Relaxed structures from a DFT study of the reaction O-H* + Zr(NMe2)4 → O-Zr(NMe2)3* + HNMe2 (first ligand exchange) on hydroxylated wurtzite ZnO(0001), with 5.6 bridging OH per nm²

They can include metastable forms and reference structures, such as a clean host or a free molecule. Learned potentials proposed many of the starting structures, and made any amorphous part.

A slab (C8H36N4O54Zn48Zr), relaxed in r2SCAN+rVV10 with the first 54 atoms held:
151
Lattice="11.174 0 0 -5.587 9.677 0 0 0 30" pbc="T T F"
H 0.863 1.576 6
H 6.45 1.576 6
H 0.863 4.802 6
H 6.45 4.801 6
H 0.863 8.027 6
H 6.45 8.027 6
O 0.86 1.577 6.964
O 6.447 1.577 6.964
O 3.672 3.197 6.997
O 9.259 3.197 6.997
O 0.86 4.803 6.964
O 6.447 4.803 6.964
O -1.915 6.423 6.997
O 3.672 6.423 6.997
O 0.86 8.028 6.964
O 6.447 8.029 6.964
O -1.915 9.648 6.997
O 3.672 9.649 6.997
Zn 4.475 1.585 7.592
Zn 10.062 1.585 7.592
Zn 1.898 3.19 7.625
Zn 7.486 3.19 7.625
Zn -1.112 4.81 7.592
Zn 4.475 4.81 7.592
Zn -3.689 6.416 7.625
Zn 1.899 6.416 7.625
Zn -1.112 8.036 7.592
Zn 4.475 8.036 7.592
Zn -3.689 9.642 7.625
Zn 1.898 9.642 7.625
O 4.606 1.587 9.586
O 10.193 1.587 9.586
O 1.751 3.179 9.559
O 7.339 3.179 9.559
O -0.981 4.812 9.586
O 4.606 4.812 9.586
O 1.752 6.405 9.559
O 7.339 6.405 9.559
O -0.981 8.038 9.586
O 4.606 8.038 9.586
O -3.836 9.63 9.559
O 1.751 9.63 9.559
Zn 3.638 3.2 10.166
Zn 9.225 3.2 10.166
Zn -1.949 6.425 10.166
Zn 3.638 6.425 10.166
Zn -1.949 9.651 10.166
Zn 3.638 9.651 10.166
Zn 0.864 1.565 10.272
Zn 6.451 1.565 10.272
Zn 0.864 4.791 10.272
Zn 6.451 4.79 10.272
Zn 0.864 8.016 10.272
Zn 6.451 8.016 10.272
O 3.597 3.167 12.132
O 9.184 3.217 12.133
O 3.588 6.405 12.146
O -1.972 6.461 12.121
O -1.971 9.601 12.122
O 3.583 9.661 12.15
O 0.862 1.563 12.232
O 6.489 1.597 12.239
O 0.901 4.776 12.235
O 6.449 4.807 12.229
O 0.909 8.029 12.242
O 6.407 8.031 12.197
Zn 4.564 1.547 12.676
Zn 10.125 1.598 12.721
Zn -1.023 4.838 12.674
Zn 4.537 4.788 12.716
Zn 4.521 8.034 12.742
Zn 7.373 6.452 12.847
Zn -0.986 8.031 12.792
Zn 1.797 3.152 12.926
Zn 7.386 3.221 12.931
Zn -3.795 9.601 12.862
Zn 1.78 6.404 12.956
Zn 1.778 9.65 12.97
O 4.559 1.467 14.594
O -1.027 4.915 14.59
O 10.092 1.672 14.672
O 4.505 4.714 14.665
O -0.908 8.022 14.735
O 4.44 8.034 14.68
O 7.358 6.518 14.797
O -3.795 9.541 14.818
O 7.357 0.06 14.991
O 1.809 3.054 14.963
O 7.399 3.324 14.971
O 1.777 6.316 14.964
Zn -1.953 6.477 15.343
Zn 9.286 0.02 15.375
Zn 0.744 1.424 15.387
Zn 6.325 1.701 15.424
Zn 3.74 3.065 15.369
Zn -1.841 3.324 15.38
Zn 0.747 4.684 15.413
Zn 6.329 4.957 15.381
Zn 3.7 6.366 15.37
Zn -1.929 9.576 15.364
Zn 6.255 8.029 15.613
Zn 0.819 8.019 15.666
O 10.953 0.055 16.639
O 5.364 6.33 16.636
O 5.097 2.609 16.828
O -0.475 3.805 16.829
O -1.573 6.362 17.248
O -1.419 9.654 17.246
H 4.435 0.9 17.403
H -1.148 5.491 17.357
H 5.355 3.194 17.547
H 2.707 6.655 17.547
H 11.014 0.042 17.6
H -0.217 3.278 17.591
H 5.415 6.349 17.597
N 1.005 7.952 17.645
H 2.83 9.072 17.679
H 6.924 0.354 17.778
H 1.136 5.847 17.801
C 1.717 6.742 18.043
C 1.8 9.092 18.091
Zr -1.268 7.997 18.654
H 7.407 5.915 18.785
N -3.442 7.986 18.817
H 1.912 0.393 18.89
H 5.53 1.343 19.047
H 1.914 6.724 19.121
H -5.172 9.139 19.215
H 1.901 9.117 19.186
H -1.852 4.938 19.279
C 7.088 6.802 19.339
H 5.984 6.88 19.276
C -4.074 9.167 19.361
H -0.235 4.457 19.835
C 5.107 1.152 20.033
C -1.092 5.129 20.036
N -0.687 6.517 20.057
H 4.31 1.898 20.204
N -0.973 9.478 20.152
H 7.299 6.624 20.409
H -3.94 9.273 20.45
H 5.895 1.365 20.776
H -1.507 4.812 21.007
H 1.117 5.99 21.032
C 0.274 6.696 21.125
H 0.677 7.709 21.121
C -1.447 9.276 21.507
H -1.889 8.285 21.622
H 3.38 0.348 21.78
H -0.172 6.51 22.116
H -0.635 9.374 22.246

A slab (C8H36N4O54Zn48Zr), relaxed in r2SCAN+rVV10 with the first 54 atoms held:
151
Lattice="11.174 0 0 -5.587 9.677 0 0 0 30" pbc="T T F"
H 0.863 1.576 6
H 6.45 1.576 6
H 0.863 4.802 6
H 6.45 4.801 6
H 0.863 8.027 6
H 6.45 8.027 6
O 0.86 1.577 6.964
O 6.447 1.577 6.964
O 3.672 3.197 6.997
O 9.259 3.197 6.997
O 0.86 4.803 6.964
O 6.447 4.803 6.964
O -1.915 6.423 6.997
O 3.672 6.423 6.997
O 0.86 8.028 6.964
O 6.447 8.029 6.964
O -1.915 9.648 6.997
O 3.672 9.649 6.997
Zn 4.475 1.585 7.592
Zn 10.062 1.585 7.592
Zn 1.898 3.19 7.625
Zn 7.486 3.19 7.625
Zn -1.112 4.81 7.592
Zn 4.475 4.81 7.592
Zn -3.689 6.416 7.625
Zn 1.899 6.416 7.625
Zn -1.112 8.036 7.592
Zn 4.475 8.036 7.592
Zn -3.689 9.642 7.625
Zn 1.898 9.642 7.625
O 4.606 1.587 9.586
O 10.193 1.587 9.586
O 1.751 3.179 9.559
O 7.339 3.179 9.559
O -0.981 4.812 9.586
O 4.606 4.812 9.586
O 1.752 6.405 9.559
O 7.339 6.405 9.559
O -0.981 8.038 9.586
O 4.606 8.038 9.586
O -3.836 9.63 9.559
O 1.751 9.63 9.559
Zn 3.638 3.2 10.166
Zn 9.225 3.2 10.166
Zn -1.949 6.425 10.166
Zn 3.638 6.425 10.166
Zn -1.949 9.651 10.166
Zn 3.638 9.651 10.166
Zn 0.864 1.565 10.272
Zn 6.451 1.565 10.272
Zn 0.864 4.791 10.272
Zn 6.451 4.79 10.272
Zn 0.864 8.016 10.272
Zn 6.451 8.016 10.272
O 3.571 3.185 12.14
O 9.18 3.233 12.128
O -1.965 6.387 12.127
O 3.592 6.442 12.14
O -1.985 9.615 12.138
O 3.616 9.673 12.125
O 0.904 1.556 12.241
O 6.45 1.588 12.216
O 0.903 4.797 12.241
O 6.416 4.772 12.202
O 6.457 8.019 12.228
O 0.893 8.052 12.234
Zn 4.545 1.576 12.703
Zn 10.15 1.624 12.682
Zn 4.524 4.805 12.72
Zn -1.021 8.003 12.707
Zn 4.546 8.053 12.718
Zn -0.996 4.797 12.784
Zn 7.371 6.365 12.834
Zn 7.395 0.008 12.902
Zn 7.366 3.196 12.928
Zn 1.782 6.425 12.941
Zn -3.786 9.61 12.929
Zn 1.775 3.181 12.977
O 4.485 1.533 14.633
O 10.16 1.713 14.598
O -0.922 4.807 14.726
O 4.429 4.822 14.652
O -1.013 7.932 14.651
O 4.534 8.122 14.669
O 7.349 6.294 14.781
O 7.449 0.096 14.893
O 7.343 3.214 14.887
O 1.784 6.525 14.942
O 1.755 3.118 15.012
O -3.767 9.512 14.977
Zn -1.941 6.363 15.333
Zn 9.345 0.103 15.355
Zn 0.739 1.462 15.435
Zn 3.685 3.162 15.367
Zn 9.227 3.26 15.393
Zn 3.711 6.483 15.353
Zn 6.35 7.864 15.375
Zn 0.793 8.189 15.383
Zn -1.832 9.56 15.356
Zn 6.26 1.628 15.56
Zn 0.803 4.835 15.645
Zn 6.23 4.77 15.565
O 5.285 3.166 16.659
O 5.39 6.487 16.658
O -0.211 9.555 16.656
O 10.686 0.549 16.831
O -1.411 3.178 17.274
O -1.984 6.202 17.263
H -1.17 2.25 17.442
H -2.908 5.99 17.493
H 2.485 6.508 17.471
H 5.361 9.619 17.53
H 5.281 3.172 17.621
N 0.921 5.052 17.624
H 5.39 6.456 17.621
H -0.291 9.419 17.606
H 2.852 4.133 17.719
H 0.833 7.161 17.664
H 1.47 3.025 17.853
C 1.503 6.346 17.963
C 1.829 4.02 18.129
H 7.464 2.759 18.769
Zr -1.238 4.759 18.778
H -1.565 7.865 18.912
H 0.187 1.79 19.034
H 1.671 6.449 19.04
N 7.77 4.807 19.118
H 1.922 4.054 19.225
H 6.001 3.661 19.258
C 7.094 3.565 19.409
H 6.06 5.954 19.635
H -3.578 6.85 19.597
H -0.038 8.337 19.703
C 7.145 5.888 19.849
C -0.967 7.743 19.818
C -0.247 1.929 20.025
N -0.675 6.347 20.057
H 10.178 1.133 20.177
N -0.822 3.243 20.168
H 7.209 3.244 20.459
H -1.513 8.197 20.66
H 0.552 1.753 20.765
H 7.223 5.77 20.945
H 1.078 6.859 21.133
C 0.17 6.237 21.228
H 0.488 5.207 21.386
C -1.372 3.391 21.504
H -1.874 4.356 21.617
H 9.069 2.601 21.726
H -0.343 6.583 22.14
H -0.592 3.328 22.278

A slab (C8H36N4O54Zn48Zr), relaxed in r2SCAN+rVV10 with the first 54 atoms held:
151
Lattice="11.174 0 0 -5.587 9.677 0 0 0 30" pbc="T T F"
H 0.863 1.576 6
H 6.45 1.576 6
H 0.863 4.802 6
H 6.45 4.801 6
H 0.863 8.027 6
H 6.45 8.027 6
O 0.86 1.577 6.964
O 6.447 1.577 6.964
O 3.672 3.197 6.997
O 9.259 3.197 6.997
O 0.86 4.803 6.964
O 6.447 4.803 6.964
O -1.915 6.423 6.997
O 3.672 6.423 6.997
O 0.86 8.028 6.964
O 6.447 8.029 6.964
O -1.915 9.648 6.997
O 3.672 9.649 6.997
Zn 4.475 1.585 7.592
Zn 10.062 1.585 7.592
Zn 1.898 3.19 7.625
Zn 7.486 3.19 7.625
Zn -1.112 4.81 7.592
Zn 4.475 4.81 7.592
Zn -3.689 6.416 7.625
Zn 1.899 6.416 7.625
Zn -1.112 8.036 7.592
Zn 4.475 8.036 7.592
Zn -3.689 9.642 7.625
Zn 1.898 9.642 7.625
O 4.606 1.587 9.586
O 10.193 1.587 9.586
O 1.751 3.179 9.559
O 7.339 3.179 9.559
O -0.981 4.812 9.586
O 4.606 4.812 9.586
O 1.752 6.405 9.559
O 7.339 6.405 9.559
O -0.981 8.038 9.586
O 4.606 8.038 9.586
O -3.836 9.63 9.559
O 1.751 9.63 9.559
Zn 3.638 3.2 10.166
Zn 9.225 3.2 10.166
Zn -1.949 6.425 10.166
Zn 3.638 6.425 10.166
Zn -1.949 9.651 10.166
Zn 3.638 9.651 10.166
Zn 0.864 1.565 10.272
Zn 6.451 1.565 10.272
Zn 0.864 4.791 10.272
Zn 6.451 4.79 10.272
Zn 0.864 8.016 10.272
Zn 6.451 8.016 10.272
O 3.566 3.185 12.137
O 9.18 3.237 12.132
O -1.967 6.386 12.133
O 3.595 6.439 12.129
O -1.98 9.606 12.141
O 3.609 9.674 12.12
O 0.902 1.555 12.24
O 6.454 1.596 12.215
O 0.897 4.792 12.238
O 6.429 4.779 12.209
O 6.467 8.012 12.228
O 0.876 8.056 12.235
Zn 4.546 1.574 12.688
Zn 10.147 1.623 12.679
Zn 4.529 4.803 12.702
Zn -1.031 7.991 12.744
Zn 4.55 8.054 12.694
Zn -0.998 4.801 12.8
Zn 7.388 0.007 12.896
Zn 7.371 3.197 12.941
Zn 1.779 6.426 12.913
Zn 7.381 6.368 12.868
Zn -3.785 9.611 12.924
Zn 1.771 3.181 12.977
O 4.482 1.538 14.613
O 10.151 1.7 14.593
O 4.434 4.822 14.632
O 4.533 8.124 14.634
O -0.915 4.809 14.741
O -1.036 7.91 14.698
O 7.358 6.31 14.828
O 7.434 0.093 14.887
O 7.347 3.217 14.912
O 1.791 6.535 14.894
O 1.747 3.122 15.017
O -3.768 9.524 14.968
Zn 9.327 0.088 15.34
Zn 3.676 3.165 15.349
Zn 3.705 6.487 15.314
Zn -1.838 9.573 15.346
Zn 0.728 1.464 15.434
Zn 9.243 3.253 15.407
Zn -1.942 6.329 15.429
Zn 6.33 7.893 15.38
Zn 0.786 8.186 15.376
Zn 6.216 4.778 15.546
Zn 6.246 1.63 15.563
Zn 0.823 4.853 15.643
O 5.344 6.513 16.646
O 5.243 3.171 16.656
O -0.227 9.613 16.651
O 10.687 0.476 16.79
O -1.274 3.144 17.242
H 2.136 7.066 17.279
H -1.072 2.207 17.407
O -1.812 6.014 17.352
H 3.19 4.951 17.53
H 5.169 3.174 17.614
N 1.072 5.23 17.587
H 5.249 6.51 17.604
H 0.371 7.217 17.594
H -0.294 9.528 17.607
H 5.334 9.63 17.562
H 2.239 3.477 17.796
H -2.652 6.21 17.782
C 1.275 6.653 17.846
H 7.537 3.741 17.879
C 2.287 4.543 18.026
H 1.003 1.93 18.375
H 6.436 4.901 18.662
C 7.189 4.108 18.848
Zr -0.916 4.58 18.879
H 1.483 6.843 18.904
H 2.446 4.643 19.109
H 6.64 3.277 19.334
C 0.83 1.891 19.453
N 8.287 4.571 19.65
H 0.373 0.909 19.676
H -1.788 7.38 19.671
N -0.003 2.977 19.889
H 1.816 1.889 19.952
H -0.231 8.118 20.1
N -0.332 6.008 20.321
C -0.946 7.315 20.365
H 7.079 5.852 20.835
C 7.81 5.028 20.933
H 1.506 6.71 21.12
H 1.228 4.962 21.246
C -0.364 2.786 21.282
C 0.737 5.935 21.288
H -0.937 1.856 21.427
H -1.324 7.56 21.371
H 7.298 4.223 21.486
H -2.537 5.386 21.544
H -0.976 3.613 21.646
H 0.525 2.72 21.93
H 0.37 6.089 22.316

A slab (C8H36N4O54Zn48Zr), relaxed in r2SCAN+rVV10 with the first 54 atoms held:
151
Lattice="11.174 0 0 -5.587 9.677 0 0 0 30" pbc="T T F"
H 0.863 1.576 6
H 6.45 1.576 6
H 0.863 4.802 6
H 6.45 4.802 6
H 0.863 8.027 6
H 6.45 8.027 6
O 0.86 1.577 6.964
O 6.447 1.577 6.964
O 3.672 3.197 6.997
O 9.259 3.197 6.997
O 0.86 4.803 6.964
O 6.447 4.803 6.964
O -1.915 6.423 6.997
O 3.672 6.423 6.997
O 0.86 8.028 6.964
O 6.447 8.029 6.964
O -1.915 9.648 6.997
O 3.672 9.648 6.997
Zn 4.475 1.585 7.592
Zn 10.062 1.585 7.592
Zn 1.898 3.19 7.626
Zn 7.486 3.19 7.626
Zn -1.112 4.81 7.592
Zn 4.475 4.81 7.592
Zn -3.688 6.416 7.626
Zn 1.898 6.416 7.626
Zn -1.112 8.036 7.592
Zn 4.475 8.036 7.592
Zn -3.688 9.642 7.626
Zn 1.898 9.642 7.626
O 4.606 1.587 9.586
O 10.193 1.587 9.586
O 1.752 3.179 9.559
O 7.339 3.179 9.559
O -0.981 4.812 9.586
O 4.606 4.812 9.586
O 1.752 6.405 9.559
O 7.339 6.405 9.559
O -0.981 8.038 9.586
O 4.606 8.038 9.586
O -3.836 9.63 9.559
O 1.752 9.63 9.559
Zn 3.638 3.2 10.166
Zn 9.225 3.2 10.166
Zn -1.949 6.425 10.166
Zn 3.638 6.425 10.166
Zn -1.949 9.651 10.166
Zn 3.638 9.651 10.166
Zn 0.864 1.565 10.272
Zn 6.451 1.565 10.272
Zn 0.864 4.791 10.272
Zn 6.451 4.79 10.272
Zn 0.864 8.016 10.272
Zn 6.451 8.016 10.272
O 3.592 3.184 12.129
O 9.192 3.206 12.129
O -1.992 6.432 12.13
O 3.599 6.405 12.128
O -2.016 9.645 12.115
O 3.568 9.643 12.143
O 0.861 1.587 12.221
O 6.486 1.58 12.242
O 0.89 4.78 12.226
O 6.479 4.82 12.225
O 0.894 8.017 12.243
O 6.448 8.01 12.22
Zn 4.557 1.567 12.678
Zn 10.13 1.579 12.706
Zn -1.02 4.823 12.697
Zn 4.567 4.793 12.691
Zn -1.032 8.049 12.689
Zn 4.544 8.03 12.703
Zn 7.388 3.218 12.917
Zn 1.797 6.382 12.925
Zn -3.837 9.637 12.903
Zn 1.79 3.17 12.96
Zn 7.382 6.429 12.963
Zn 1.77 9.634 12.974
O 4.564 1.518 14.601
O 10.065 1.583 14.638
O 4.569 4.756 14.621
O -1.021 4.859 14.626
O 4.476 8.018 14.634
O -1.03 8.114 14.615
O 7.426 3.273 14.926
O 1.832 6.325 14.93
O -3.893 9.634 14.866
O 1.83 3.138 14.96
O 7.422 6.457 14.957
O 1.721 9.635 15.045
Zn 3.746 3.144 15.325
Zn -1.841 3.245 15.324
Zn 3.737 6.364 15.331
Zn -2.003 9.635 15.294
Zn 6.334 1.684 15.425
Zn -1.833 6.481 15.356
Zn 3.694 9.638 15.367
Zn 0.735 7.919 15.467
Zn 0.662 1.558 15.571
Zn 0.714 4.76 15.572
Zn 6.305 4.843 15.567
Zn 6.247 8.031 15.57
O 5.316 3.022 16.7
O -0.266 3.239 16.69
O 5.313 6.363 16.689
O -0.265 6.598 16.695
O 5.31 9.634 16.702
H 4.213 1.258 17.112
O 4.028 0.309 17.186
H 8.356 1.105 17.343
H 2.765 8.235 17.334
H -0.37 3.302 17.644
H 5.217 6.329 17.645
H -0.573 6.968 17.552
H 5.184 2.828 17.651
H -3.121 8.376 17.679
H 5.19 9.628 17.656
H -2.95 6.607 17.828
C 7.852 1.016 18.329
C 2.247 8.308 18.315
H 2.564 1.897 18.373
H 1.63 7.412 18.418
C -2.897 7.566 18.378
N 1.455 9.505 18.421
H 7.249 1.92 18.458
H 3.144 3.543 18.698
N -1.602 7.761 18.998
H 8.657 1.033 19.085
C 3.106 2.513 19.096
H -3.711 7.528 19.123
H 3.044 8.266 19.079
Zr -0.518 9.607 19.089
N 4.432 1.976 19.344
H -1.333 5.7 19.409
C -1.351 6.673 19.93
H 2.503 2.559 20.018
H 5.23 3.821 20.02
C 5.099 2.778 20.356
H -0.393 6.808 20.434
H 6.089 2.377 20.586
H -2.133 6.605 20.703
H 2.059 9.343 21.068
N -0.031 9.365 21.106
H 4.533 2.815 21.299
H -2.092 9.389 21.526
C 1.237 9.309 21.786
C -1.128 9.332 22.047
H 1.347 8.388 22.383
H 6.954 0.474 22.488
H -1.137 8.405 22.643
H 4.498 0.496 22.758

A slab (C6H29N3O54Zn48Zr), relaxed in r2SCAN+rVV10 with the first 54 atoms held:
141
Lattice="11.174 0 0 -5.587 9.677 0 0 0 30" pbc="T T F"
H 0.863 1.576 6
H 6.45 1.576 6
H 0.863 4.802 6
H 6.45 4.801 6
H 0.863 8.027 6
H 6.45 8.027 6
O 0.86 1.577 6.964
O 6.447 1.577 6.964
O 3.672 3.197 6.997
O 9.259 3.197 6.997
O 0.86 4.803 6.964
O 6.447 4.803 6.964
O -1.915 6.423 6.997
O 3.672 6.423 6.997
O 0.86 8.028 6.964
O 6.447 8.029 6.964
O -1.915 9.648 6.997
O 3.672 9.649 6.997
Zn 4.475 1.585 7.592
Zn 10.062 1.585 7.592
Zn 1.898 3.19 7.625
Zn 7.486 3.19 7.625
Zn -1.112 4.81 7.592
Zn 4.475 4.81 7.592
Zn -3.689 6.416 7.625
Zn 1.899 6.416 7.625
Zn -1.112 8.036 7.592
Zn 4.475 8.036 7.592
Zn -3.689 9.642 7.625
Zn 1.898 9.642 7.625
O 4.606 1.587 9.586
O 10.193 1.587 9.586
O 1.751 3.179 9.559
O 7.339 3.179 9.559
O -0.981 4.812 9.586
O 4.606 4.812 9.586
O 1.752 6.405 9.559
O 7.339 6.405 9.559
O -0.981 8.038 9.586
O 4.606 8.038 9.586
O -3.836 9.63 9.559
O 1.751 9.63 9.559
Zn 3.638 3.2 10.166
Zn 9.225 3.2 10.166
Zn -1.949 6.425 10.166
Zn 3.638 6.425 10.166
Zn -1.949 9.651 10.166
Zn 3.638 9.651 10.166
Zn 0.864 1.565 10.272
Zn 6.451 1.565 10.272
Zn 0.864 4.791 10.272
Zn 6.451 4.79 10.272
Zn 0.864 8.016 10.272
Zn 6.451 8.016 10.272
O 3.591 3.165 12.119
O 9.177 3.218 12.111
O -1.996 6.467 12.124
O -1.995 9.598 12.137
O 0.869 1.558 12.22
O 6.496 1.601 12.233
O 0.909 4.776 12.224
O 6.46 4.824 12.229
O 3.598 6.434 12.156
O 6.419 8.025 12.202
O 3.605 9.624 12.152
O 0.886 8.022 12.251
Zn 4.562 1.546 12.638
Zn -1.025 4.841 12.63
Zn 10.126 1.595 12.677
Zn 4.539 4.793 12.672
Zn -1.01 8.023 12.812
Zn 4.567 8.028 12.843
Zn 1.791 3.146 12.925
Zn 7.392 3.235 12.923
Zn 1.786 6.395 12.946
Zn 7.364 6.466 12.921
Zn -3.83 9.598 12.915
Zn 1.793 9.646 12.928
O -1.017 4.915 14.531
O 4.581 1.477 14.559
O 10.066 1.695 14.597
O 4.492 4.69 14.603
O -0.952 8.023 14.777
O 4.565 8.024 14.792
O 1.807 3.053 14.943
O 7.347 6.504 14.883
O -3.856 9.578 14.878
O 7.377 0.052 14.95
O 7.402 3.33 14.959
O 1.78 6.313 14.969
Zn 9.314 0.023 15.336
Zn 3.733 3.063 15.332
Zn 3.714 6.359 15.345
Zn -1.974 9.624 15.27
Zn 0.674 1.473 15.426
Zn 6.352 1.706 15.359
Zn -1.824 3.33 15.368
Zn 0.722 4.666 15.425
Zn 6.289 4.942 15.367
Zn -1.947 6.394 15.367
Zn 0.863 8.025 15.56
Zn 6.409 8.039 15.987
O 10.775 0.24 16.705
O 5.192 6.113 16.699
O 5.1 2.568 16.822
O -0.408 3.64 16.794
O 4.098 0.123 17.195
O -1.446 6.249 17.238
H 4.482 1.026 17.291
H -0.771 4.375 17.321
H 5.386 3.19 17.498
H 10.628 0.6 17.583
H 5.086 5.983 17.643
N 0.881 8.067 17.575
H 6.624 0.492 17.752
H 1.095 5.976 17.782
H 2.636 6.87 17.796
H 2.596 9.32 17.799
N -3.714 8.05 17.875
H 1.762 0.472 18.127
C 1.579 6.898 18.113
Zr -1.379 7.927 18.093
C 1.537 9.262 18.102
H 7.289 5.96 18.157
C 7.108 6.886 18.701
C -4.016 9.235 18.688
H 6.055 6.925 19.027
H -5.06 9.237 19.033
H 1.57 6.905 19.213
H 1.521 9.271 19.202
H -3.475 6.851 19.631
H -3.4 9.267 19.605
N -1.06 7.762 20.121
H 4.629 0.177 20.309
H -1.072 5.673 20.258
C -0.972 6.55 20.902
C -0.903 8.951 20.929
H -0.01 6.473 21.429
H 0.065 8.97 21.452
H -1.763 6.499 21.667
H -1.689 9.034 21.697

A slab (C6H29N3O54Zn48Zr), relaxed in r2SCAN+rVV10 with the first 54 atoms held:
141
Lattice="11.174 0 0 -5.587 9.677 0 0 0 30" pbc="T T F"
H 0.863 1.576 6
H 6.45 1.576 6
H 0.863 4.802 6
H 6.45 4.801 6
H 0.863 8.027 6
H 6.45 8.027 6
O 0.86 1.577 6.964
O 6.447 1.577 6.964
O 3.672 3.197 6.997
O 9.259 3.197 6.997
O 0.86 4.803 6.964
O 6.447 4.803 6.964
O -1.915 6.423 6.997
O 3.672 6.423 6.997
O 0.86 8.028 6.964
O 6.447 8.029 6.964
O -1.915 9.648 6.997
O 3.672 9.649 6.997
Zn 4.475 1.585 7.592
Zn 10.062 1.585 7.592
Zn 1.898 3.19 7.625
Zn 7.486 3.19 7.625
Zn -1.112 4.81 7.592
Zn 4.475 4.81 7.592
Zn -3.689 6.416 7.625
Zn 1.899 6.416 7.625
Zn -1.112 8.036 7.592
Zn 4.475 8.036 7.592
Zn -3.689 9.642 7.625
Zn 1.898 9.642 7.625
O 4.606 1.587 9.586
O 10.193 1.587 9.586
O 1.751 3.179 9.559
O 7.339 3.179 9.559
O -0.981 4.812 9.586
O 4.606 4.812 9.586
O 1.752 6.405 9.559
O 7.339 6.405 9.559
O -0.981 8.038 9.586
O 4.606 8.038 9.586
O -3.836 9.63 9.559
O 1.751 9.63 9.559
Zn 3.638 3.2 10.166
Zn 9.225 3.2 10.166
Zn -1.949 6.425 10.166
Zn 3.638 6.425 10.166
Zn -1.949 9.651 10.166
Zn 3.638 9.651 10.166
Zn 0.864 1.565 10.272
Zn 6.451 1.565 10.272
Zn 0.864 4.791 10.272
Zn 6.451 4.79 10.272
Zn 0.864 8.016 10.272
Zn 6.451 8.016 10.272
O 3.591 3.165 12.118
O 9.178 3.218 12.112
O -1.995 6.467 12.124
O -1.995 9.598 12.137
O 0.869 1.558 12.22
O 6.496 1.601 12.233
O 0.909 4.776 12.224
O 6.461 4.824 12.229
O 3.598 6.434 12.156
O 6.42 8.025 12.202
O 3.606 9.624 12.151
O 0.886 8.022 12.251
Zn 4.563 1.546 12.638
Zn -1.026 4.841 12.631
Zn 10.126 1.595 12.677
Zn 4.539 4.793 12.672
Zn -1.01 8.023 12.812
Zn 4.567 8.027 12.842
Zn 1.791 3.146 12.924
Zn 7.392 3.236 12.923
Zn 1.785 6.395 12.947
Zn 7.365 6.466 12.923
Zn -3.83 9.598 12.915
Zn 1.794 9.646 12.928
O -1.018 4.914 14.532
O 4.581 1.477 14.559
O 10.066 1.694 14.598
O 4.491 4.69 14.603
O -0.951 8.023 14.777
O 4.564 8.022 14.79
O 7.378 0.053 14.95
O 1.807 3.053 14.942
O 7.349 6.503 14.885
O -3.855 9.579 14.877
O 7.401 3.33 14.959
O 1.779 6.314 14.971
Zn 9.316 0.021 15.335
Zn 3.733 3.063 15.331
Zn 3.713 6.359 15.347
Zn -1.974 9.624 15.27
Zn 0.675 1.474 15.427
Zn 6.352 1.706 15.358
Zn -1.825 3.328 15.368
Zn 0.72 4.665 15.424
Zn 6.287 4.943 15.368
Zn -1.945 6.394 15.37
Zn 0.863 8.027 15.562
Zn 6.413 8.041 15.987
O 10.78 0.235 16.703
O 5.188 6.111 16.701
O 5.099 2.57 16.821
O -0.406 3.631 16.792
O 4.097 0.125 17.196
O -1.435 6.252 17.238
H 4.482 1.027 17.291
H -0.763 4.36 17.329
H 5.384 3.195 17.496
H 10.635 0.589 17.584
H 5.082 5.981 17.644
N 0.885 8.077 17.577
H 6.621 0.503 17.749
H 1.109 5.987 17.786
H 2.646 6.888 17.802
H 2.596 9.338 17.792
N -3.709 8.043 17.873
H 1.762 0.463 18.136
H 7.3 5.951 18.142
C 1.588 6.912 18.117
Zr -1.374 7.929 18.094
C 1.538 9.275 18.099
C 7.12 6.874 18.693
C -4.016 9.224 18.691
H 6.069 6.909 19.026
H -5.061 9.221 19.032
H 1.578 6.92 19.217
H 1.527 9.286 19.199
H -3.458 6.834 19.619
H -3.404 9.251 19.611
N -1.057 7.766 20.124
H 4.639 0.181 20.309
H -1.076 5.677 20.264
C -0.971 6.555 20.906
C -0.895 8.955 20.93
H -0.008 6.475 21.432
H 0.074 8.972 21.451
H -1.761 6.508 21.673
H -1.68 9.042 21.698
